Relaxed crystal structures

Mg3FeAl9Si5 (P-62m), relaxed in PBE:
{"group": "P-62m", "cell": {"a": 6.638, "c": 7.864}, "sites": [["Mg", "3f", 0.4177, 0, 0], ["Fe", "1b", 0, 0, 0.5], ["Al", "3g", 0.3761, 0, 0.5], ["Al", "6i", 0.7508, 0, 0.2768], ["Si", "1a", 0, 0, 0], ["Si", "4h", "1/3", "2/3", 0.2624]]}

BaMg4Si2 (P42/mnm), relaxed in PBE:
{"group": "P4_2/mnm", "cell": {"a": 8.708, "c": 4.407}, "sites": [["Ba", "2b", 0, 0, 0.5], ["Mg", "8i", 0.0865, 0.3337, 0], ["Si", "4g", 0.2164, 0.7836, 0]]}

YbMgSi (Pnma), relaxed in PBE:
{"group": "Pnma", "cell": {"a": 7.247, "b": 4.345, "c": 8.374}, "sites": [["Yb", "4c", 0.0237, 0.25, 0.6804], ["Mg", "4c", 0.1455, 0.25, 0.0618], ["Si", "4c", 0.2621, 0.25, 0.382]]}

Mg2Co3Si (R-3m), relaxed in PBE:
{"group": "R-3m", "cell": {"a": 4.943, "c": 11.263}, "sites": [["Mg", "6c", 0, 0, 0.376], ["Co", "9d", 0.5, 0, 0.5], ["Si", "3a", 0, 0, 0]]}

CaMgNi3Si (R3m), relaxed in PBE:
{"group": "R3m", "cell": {"a": 5.146, "c": 11.462}, "sites": [["Ca", "3a", 0, 0, 0.367], ["Mg", "3a", 0, 0, 0.6215], ["Ni", "9b", 0.4985, 0.5015, 0.49], ["Si", "3a", 0, 0, -0.0099]]}

LaMgSi (P4/nmm), relaxed in PBE:
{"group": "P4/nmm", "origin": 2, "cell": {"a": 4.357, "c": 7.689}, "sites": [["Mg", "2a", 0.75, 0.25, 0], ["Si", "2c", 0.25, 0.25, 0.2285], ["La", "2c", 0.25, 0.25, 0.6494]]}
